Relaxed structures from a DFT study of these cases:
- a Si dangling bond (backed by one Ge, one O and one Si) with P in place of the Si near the interface of HfO2/SiO2 on Si0.75Ge0.25(001) strained to Si
- a Si dangling bond (backed by one Ge, one O and one Si) near the interface of HfO2/SiO2 on Si0.75Ge0.25(001) strained to Si

They can include metastable forms and reference structures, such as a clean host or a free molecule. Learned potentials proposed many of the starting structures, and made any amorphous part.

A periodic cell (Ge22H3Hf33O130PSi99), relaxed in HSE06:
288
Lattice="10.8885 0 0 0 10.8885 0 1.0626 -0.3853 38.1647" pbc="T T T"
O 2.836 2.752 0.11
Si 4.04 3.847 0.243
O 8.305 8.129 0.159
Si 9.471 9.259 0.219
Si 1.59 1.735 0.344
Si 1.991 7.055 0.302
Si 4.059 9.384 0.296
Si 7.197 6.976 0.416
Si 7.489 1.791 0.508
Si 9.123 3.555 0.51
Si 0.236 8.126 1.515
Ge 2.817 0.047 1.563
Si 8.504 0.039 1.648
Si 5.665 2.762 1.629
Si 3.058 5.498 1.645
Ge 5.574 8.171 1.644
Ge 0.053 2.74 1.776
Ge 8.289 5.379 1.751
Si 4.283 1.365 2.955
Ge 1.542 4.205 3.003
Si 9.799 6.777 2.973
Si 1.506 9.51 2.985
Ge 7.006 9.605 2.981
Si 6.901 4.08 3.15
Si 4.321 6.793 3.122
Si 9.752 1.28 3.187
Si 5.599 0.03 4.385
Ge 2.915 2.728 4.363
Si 8.332 2.702 4.434
Si 0.186 5.495 4.446
Ge 8.389 8.147 4.353
Si 2.899 8.188 4.378
Si 5.635 5.461 4.525
Si 0.244 10.831 4.48
Si 1.572 1.358 5.809
Si 6.961 1.358 5.759
Si 4.24 4.095 5.789
Si 9.717 4.082 5.789
Si 1.551 6.844 5.761
Si 7.027 6.819 5.83
Si 4.271 9.537 5.777
Si 9.726 9.506 5.779
Ge 8.34 -0.01 7.138
Ge 5.592 2.707 7.146
Si 2.95 0.034 7.169
Si 11.08 2.717 7.166
Ge 2.889 5.471 7.165
Si 8.391 5.461 7.178
Ge 11.053 8.138 7.176
Si 5.643 8.182 7.17
Si 9.721 1.35 8.53
Si 1.524 4.093 8.549
Ge 6.971 4.111 8.545
Si 4.301 6.809 8.547
Ge 1.552 9.562 8.547
Si 4.275 1.361 8.59
Si 9.707 6.786 8.602
Si 6.993 9.524 8.564
Si 5.673 0.016 9.93
Si 11.017 -0.013 9.925
Ge 8.333 2.681 9.939
Si 2.927 2.784 9.9
Si 11.08 5.435 9.948
Si 8.345 8.171 9.943
Si 5.603 5.457 9.954
Ge 2.948 8.167 9.952
Si 1.535 1.391 11.135
Si 9.677 4.097 11.264
Si 1.547 6.798 11.322
Si 6.965 6.821 11.282
Si 4.358 9.551 11.286
Si 6.98 1.327 11.394
Si 4.273 4.102 11.369
Si 9.679 9.516 11.366
Ge 2.938 0.094 12.503
Ge 11.023 2.653 12.539
Si 2.944 5.536 12.719
Ge 8.314 5.453 12.671
Si 11.083 8.144 12.696
Ge 5.667 8.178 12.745
Si 8.317 -0.041 12.791
Si 5.633 2.714 12.752
Ge 1.468 4.113 13.896
Si 1.63 9.58 13.874
Si 4.253 1.331 14.068
Si 9.748 1.301 14.055
Si 6.957 4.091 14.135
Si 9.77 6.739 14.076
Si 4.225 6.905 14.191
Ge 7.037 9.491 14.339
Si 2.598 2.524 15.219
Si 0.532 0.171 15.29
Si 8.701 2.98 15.274
Si 3.254 8.769 15.346
P 10.957 5.27 15.361
Si 5.836 5.746 15.44
Si 5.051 10.412 15.382
Si 8.278 7.784 15.613
O 1.54 1.383 15.714
O 9.804 4.135 15.721
O 7.066 6.727 15.869
O 8.196 2.233 16.637
O 3.051 3.299 16.567
O 11.193 10.25 16.701
H 5.292 -0.05 16.79
O 2.48 8.66 16.819
O 5.131 5.388 16.864
O 8.912 8.045 17.109
Si 1.282 9.37 17.672
Si 7.887 2.724 18.145
Si 2.6 3.38 18.115
O 6.494 3.544 18.058
O 1.088 3.985 18.244
O 10.066 5.915 18.178
Si 5.33 4.641 18.272
Si 9.806 7.498 18.357
O 11.226 8.264 18.374
O 9.249 3.478 18.633
O 2.678 1.902 18.736
O 3.845 4.202 18.778
Si 10.525 4.494 18.813
O 1.968 10.27 18.828
O 7.497 1.494 19.095
O 5.951 5.569 19.446
Si 2.065 0.758 19.675
O 9.026 7.751 19.786
O 0.561 1.264 20.046
O 6.668 10.083 20.125
Si 7.536 0.553 20.396
O 10.728 4.716 20.387
O 9.125 0.255 20.615
O 2.926 0.583 21.023
Si 6.381 5.189 20.962
Si 10.392 1.029 21.216
O 7.821 4.534 21.245
Si 9.199 7.987 21.383
Hf 6 8.801 21.446
O 5.274 4.168 21.595
O 6.374 6.661 21.662
O 7.062 1.221 21.78
O 3.247 5.767 21.831
O 10.356 8.945 21.78
Hf 9.71 4.462 21.989
O 4.158 8.234 22.045
O 10.034 2.411 22.06
O 9.314 6.574 22.228
O 7.85 8.559 22.194
O 2.849 3.155 22.331
O 1.562 7.714 22.309
Si 3.884 4.376 22.355
O 11.049 0.28 22.495
Si 3.02 7.196 22.533
O 5.422 10.259 22.73
Hf 3.131 1.042 22.933
O 11.274 4.809 23.313
Hf 0.702 9.24 23.291
O 2.599 9.965 23.442
Hf 7.574 6.637 23.485
Hf 6.579 0.855 23.673
O 4.888 1.937 23.729
O 1.583 1.827 23.881
O 3.838 4.606 24.009
O 6.468 5.012 23.987
Hf 10.436 1.547 24.11
O 8.852 4.868 24.107
O 8.404 1.987 24.158
O 3.349 7.216 24.205
O 5.88 7.609 24.211
Hf 1.842 3.836 24.338
Hf 4.447 9.198 24.283
O 11.462 7.831 24.82
Hf 10.422 6.036 24.89
O 8.725 7.441 24.943
O 10.64 10.615 24.894
O 6.22 10.161 25.047
O 3.711 0.335 25.229
Hf 7.497 3.61 25.176
Hf 5.04 5.92 25.152
O 11.002 3.066 25.42
O 1.373 5.487 25.617
O 6.572 1.681 25.681
Hf 4.535 2.189 25.865
O 2.712 3.009 26.052
O 5.582 4.01 26.093
Hf 2.156 7.319 26.17
O 3.708 8.777 26.183
O 6.696 6.269 26.492
O 3.752 6.028 26.669
O 8.61 9.765 26.679
O 9.784 5.997 26.766
Hf 6.827 -0.244 26.909
Hf 8.3 7.579 26.942
Hf 10.528 10.427 26.948
O 1.457 0.773 27.018
O 1.281 9.12 27.033
O 7.983 3.753 27.072
Hf 3.02 10.471 27.071
O 9.929 1.455 27.203
Hf 0.936 2.71 27.319
O 4.692 0.899 27.507
O 6.503 8.826 27.721
Hf 6.509 4.917 28.058
O 1.941 6.9 28.227
O 9.974 7.931 28.181
O 7.259 1.138 28.338
O 10.384 3.912 28.361
Hf 8.871 2.495 28.54
O 2.24 3.782 28.479
O 4.907 3.68 28.631
Hf 3.377 5.466 28.652
O 8.024 6.171 28.707
Hf 9.956 5.855 28.906
O 5.215 6.397 29.006
O 2.772 9.714 29.034
O 10.622 10.325 29.028
Hf 0.831 8.507 29.136
Hf 5.594 1.879 29.361
O 0.919 1.865 29.52
Hf 5.766 8.334 29.55
O 7.296 3.46 29.57
O 5.403 10.484 29.81
O 3.729 1.506 30.057
O 11.064 6.932 30.272
O 9.264 1.864 30.427
Hf 2.354 2.967 30.361
O 2.892 5.102 30.535
O 7.377 8.212 30.534
Hf 10.891 0.48 30.741
Hf 3.609 10.364 30.683
O 9.541 4.639 30.917
O 0.9 9.352 31.044
O 4.414 8.48 31.058
O 5.853 2.488 31.406
Hf 7.927 3.232 31.559
O 1.945 0.839 31.761
O 1.064 3.68 31.824
Si 10.583 4.486 32.13
Si 7.713 8.402 32.099
O 3.51 3.382 32.22
O 7.073 4.914 32.247
Hf 11.16 7.858 32.302
O 9.88 0.09 32.436
O 2.398 7.208 32.421
O 9.172 7.839 32.357
O 7.467 9.945 32.482
Hf 2.516 5.181 32.616
Si 4.828 2.592 32.673
O 7.816 1.699 32.795
O 11.241 5.804 32.775
O 6.509 7.583 32.915
O 3.213 9.833 32.861
O 4.248 1.113 33.039
Si 8.413 0.24 33.087
Si 2.741 0.467 33.15
O 4.733 5.947 33.102
Hf 4.056 7.947 33.123
O 9.776 3.575 33.239
Si 6.38 5.934 33.252
O 5.424 3.301 34.015
O 11.183 8.702 34.099
O 1.917 0.775 34.465
O 2.443 5.191 34.577
O 8.265 0.054 34.709
O 7.186 5.835 34.666
Si 9.983 3.418 34.898
O 3.421 7.598 34.979
O 11.508 2.87 35.243
O 8.796 2.482 35.428
O 9.626 4.891 35.441
O 9.263 7.445 35.414
O 3.484 2.514 35.499
Si 5.108 2.773 35.54
Si 10.757 8.119 35.532
Si 1.952 1.939 35.6
Si 8.484 6.044 35.628
Si 2.445 6.437 35.6
Si 7.805 1.224 35.72
O 6.195 1.55 35.663
O 11.829 6.966 35.884
O 5.437 3.754 36.802
O 10.808 9.183 36.789
O 1.862 1.239 37.056
O 2.845 5.861 37.07
O 7.863 5.974 37.125
O 8.109 0.763 37.227
H 5.774 9.573 37.255
H 10.675 3.603 37.355
O 4.001 7.911 37.991

A periodic cell (Ge22H3Hf33O130PSi99, charge +1, net moment 1 μB), relaxed in HSE06:
288
Lattice="10.8885 0 0 0 10.8885 0 1.0626 -0.3853 38.1647" pbc="T T T"
O 2.837 2.756 0.134
Si 4.041 3.85 0.228
O 8.309 8.131 0.182
Si 9.473 9.262 0.203
Si 1.588 1.739 0.332
Si 1.994 7.054 0.283
Si 4.064 9.389 0.282
Si 7.201 6.975 0.403
Si 7.49 1.792 0.489
Si 9.127 3.557 0.495
Si 0.242 8.129 1.508
Ge 2.82 0.048 1.563
Si 8.506 0.043 1.642
Si 5.67 2.766 1.623
Si 3.059 5.501 1.642
Ge 5.578 8.174 1.643
Ge 8.294 5.375 1.75
Ge 0.05 2.743 1.779
Si 4.287 1.368 2.942
Ge 1.544 4.207 2.99
Si 9.804 6.779 2.955
Si 1.507 9.511 2.978
Ge 7.009 9.609 2.969
Si 6.902 4.081 3.145
Si 4.321 6.796 3.114
Si 9.75 1.282 3.183
Si 5.6 0.032 4.388
Ge 2.917 2.729 4.367
Si 8.332 2.704 4.437
Si 0.181 5.493 4.448
Ge 8.393 8.147 4.355
Si 2.899 8.191 4.378
Si 5.636 5.464 4.522
Si 0.246 10.833 4.478
Si 1.572 1.358 5.806
Si 6.962 1.358 5.756
Si 4.244 4.098 5.784
Si 9.716 4.082 5.788
Si 1.552 6.842 5.752
Si 7.028 6.82 5.824
Si 4.271 9.538 5.773
Si 9.73 9.508 5.773
Ge 8.341 -0.013 7.145
Si 2.95 0.035 7.172
Ge 5.593 2.707 7.155
Si 11.082 2.719 7.169
Ge 2.888 5.47 7.171
Si 8.39 5.462 7.181
Ge 11.054 8.136 7.182
Si 5.644 8.184 7.171
Si 9.722 1.351 8.527
Ge 6.973 4.112 8.545
Si 4.303 6.809 8.542
Ge 1.553 9.562 8.545
Si 4.273 1.361 8.591
Si 1.524 4.092 8.551
Si 9.706 6.787 8.602
Si 6.993 9.521 8.566
Si 5.673 0.016 9.936
Si 11.015 -0.015 9.932
Si 2.927 2.784 9.908
Si 8.344 8.17 9.949
Ge 8.335 2.679 9.952
Si 11.08 5.436 9.953
Si 5.602 5.457 9.963
Ge 2.949 8.166 9.961
Si 1.534 1.389 11.135
Si 9.678 4.099 11.267
Si 1.547 6.798 11.324
Si 6.965 6.82 11.285
Si 4.361 9.549 11.287
Si 6.979 1.325 11.399
Si 4.272 4.101 11.374
Si 9.677 9.515 11.369
Ge 2.936 0.091 12.514
Ge 11.024 2.649 12.551
Ge 8.312 5.45 12.687
Si 2.943 5.535 12.725
Si 11.081 8.142 12.701
Si 8.315 -0.045 12.799
Si 5.632 2.714 12.76
Ge 5.669 8.178 12.757
Ge 1.465 4.117 13.901
Si 1.627 9.575 13.876
Si 4.252 1.331 14.074
Si 9.746 1.297 14.057
Si 6.954 4.088 14.143
Si 9.77 6.74 14.082
Si 4.221 6.906 14.193
Ge 7.036 9.492 14.349
Si 2.595 2.526 15.227
Si 0.53 0.165 15.3
Si 8.7 2.973 15.287
P 10.956 5.268 15.373
Si 3.25 8.77 15.356
Si 5.05 10.416 15.392
Si 5.83 5.745 15.452
Si 8.279 7.782 15.624
O 1.536 1.382 15.704
O 9.802 4.132 15.71
O 7.065 6.727 15.857
O 8.197 2.221 16.639
O 3.046 3.303 16.567
O 11.192 10.241 16.701
H 5.295 -0.046 16.798
O 2.476 8.656 16.819
O 5.119 5.396 16.867
O 8.913 8.043 17.11
Si 1.279 9.364 17.684
O 6.497 3.554 18.026
Si 2.595 3.377 18.122
Si 7.881 2.723 18.15
O 1.084 3.985 18.238
O 10.059 5.908 18.166
Si 5.329 4.64 18.276
Si 9.802 7.489 18.366
O 11.225 8.252 18.369
O 9.248 3.474 18.624
O 2.673 1.894 18.724
O 3.845 4.196 18.777
Si 10.522 4.492 18.818
O 1.967 10.268 18.827
O 7.474 1.501 19.096
O 5.954 5.565 19.442
Si 2.064 0.758 19.68
O 9.019 7.745 19.783
O 0.561 1.264 20.042
O 6.664 10.081 20.118
Si 7.531 0.551 20.395
O 10.726 4.72 20.386
O 9.124 0.262 20.591
O 2.93 0.582 21.02
Si 6.383 5.19 20.964
Si 10.386 1.03 21.21
O 7.822 4.531 21.234
Si 9.196 7.987 21.383
Hf 5.997 8.804 21.449
O 5.274 4.168 21.589
O 6.377 6.663 21.656
O 7.065 1.216 21.78
O 3.246 5.765 21.824
O 10.361 8.944 21.76
Hf 9.706 4.461 21.994
O 4.155 8.232 22.034
O 10.03 2.412 22.051
O 9.311 6.574 22.225
O 7.851 8.564 22.192
O 2.851 3.152 22.325
O 1.56 7.712 22.303
Si 3.884 4.375 22.352
O 11.037 0.278 22.489
Si 3.018 7.195 22.526
O 5.414 10.263 22.728
Hf 3.135 1.041 22.935
O 11.274 4.809 23.307
Hf 0.699 9.237 23.283
O 2.594 9.964 23.436
Hf 7.573 6.641 23.485
Hf 6.578 0.854 23.675
O 4.889 1.941 23.728
O 1.58 1.825 23.873
O 3.837 4.606 24.005
O 6.467 5.014 23.982
Hf 10.433 1.545 24.105
O 8.851 4.867 24.099
O 8.402 1.988 24.154
O 3.348 7.216 24.199
O 5.878 7.612 24.204
Hf 1.841 3.834 24.332
Hf 4.443 9.198 24.28
O 11.46 7.83 24.813
Hf 10.422 6.035 24.886
O 8.726 7.441 24.94
O 10.639 10.614 24.889
O 6.217 10.16 25.044
Hf 5.038 5.921 25.147
O 3.708 0.336 25.221
Hf 7.495 3.61 25.172
O 11 3.067 25.413
O 1.372 5.486 25.613
O 6.572 1.68 25.68
Hf 4.534 2.191 25.862
O 2.71 3.008 26.046
O 5.581 4.01 26.088
Hf 2.153 7.318 26.164
O 3.705 8.777 26.179
O 6.695 6.268 26.486
O 3.75 6.028 26.665
O 8.608 9.764 26.675
O 9.782 5.994 26.762
Hf 6.826 -0.247 26.905
Hf 8.297 7.579 26.939
Hf 10.526 10.428 26.941
O 1.454 0.773 27.015
O 1.277 9.119 27.027
O 7.981 3.751 27.069
Hf 3.017 10.472 27.064
O 9.927 1.455 27.197
Hf 0.932 2.711 27.31
O 4.687 0.899 27.503
O 6.505 8.821 27.717
Hf 6.505 4.916 28.052
O 1.934 6.896 28.222
O 9.972 7.928 28.178
O 7.256 1.135 28.336
O 10.381 3.909 28.36
Hf 8.868 2.494 28.533
O 2.237 3.78 28.476
O 4.903 3.676 28.625
Hf 3.372 5.465 28.644
O 8.022 6.167 28.703
Hf 9.953 5.854 28.897
O 5.211 6.394 29.002
O 2.768 9.71 29.026
O 10.619 10.323 29.023
Hf 0.828 8.506 29.127
Hf 5.59 1.876 29.352
O 0.916 1.862 29.52
Hf 5.767 8.33 29.543
O 7.29 3.456 29.566
O 5.397 10.475 29.802
O 3.727 1.501 30.059
O 11.058 6.933 30.272
O 9.258 1.86 30.425
Hf 2.353 2.963 30.354
O 2.889 5.102 30.532
O 7.376 8.211 30.532
Hf 10.887 0.478 30.734
Hf 3.603 10.358 30.674
O 9.536 4.633 30.919
O 0.903 9.351 31.038
O 4.412 8.475 31.056
O 5.854 2.48 31.404
Hf 7.924 3.227 31.549
O 1.944 0.837 31.761
O 1.064 3.679 31.822
Si 10.582 4.483 32.127
Si 7.711 8.403 32.096
O 3.51 3.382 32.217
O 7.073 4.909 32.248
Hf 11.157 7.854 32.285
O 9.88 0.086 32.434
O 2.395 7.206 32.419
O 9.169 7.843 32.363
O 7.462 9.946 32.481
Hf 2.514 5.18 32.603
Si 4.827 2.59 32.666
O 7.819 1.702 32.804
O 11.238 5.802 32.773
O 6.508 7.582 32.913
O 3.217 9.833 32.862
Si 8.412 0.239 33.079
Si 2.742 0.464 33.146
O 4.246 1.118 33.054
O 4.732 5.944 33.102
Hf 4.057 7.946 33.109
O 9.783 3.572 33.243
Si 6.378 5.933 33.244
O 5.422 3.302 34.011
O 11.191 8.694 34.094
O 1.919 0.773 34.466
O 2.436 5.186 34.573
O 8.268 0.05 34.706
O 7.186 5.835 34.664
Si 9.985 3.416 34.892
O 3.424 7.598 34.979
O 11.508 2.87 35.255
O 8.804 2.482 35.443
O 9.627 4.887 35.449
O 9.267 7.443 35.423
O 3.486 2.513 35.516
Si 5.108 2.771 35.528
Si 10.763 8.114 35.52
Si 1.953 1.94 35.591
Si 8.486 6.041 35.616
Si 2.447 6.437 35.585
Si 7.808 1.223 35.707
O 6.198 1.553 35.669
O 11.835 6.97 35.903
O 5.435 3.753 36.799
O 10.805 9.184 36.783
O 1.86 1.242 37.057
O 2.853 5.857 37.062
O 7.865 5.974 37.121
O 8.104 0.756 37.223
H 5.778 9.582 37.245
H 10.699 3.621 37.354
O 4.008 7.912 37.996
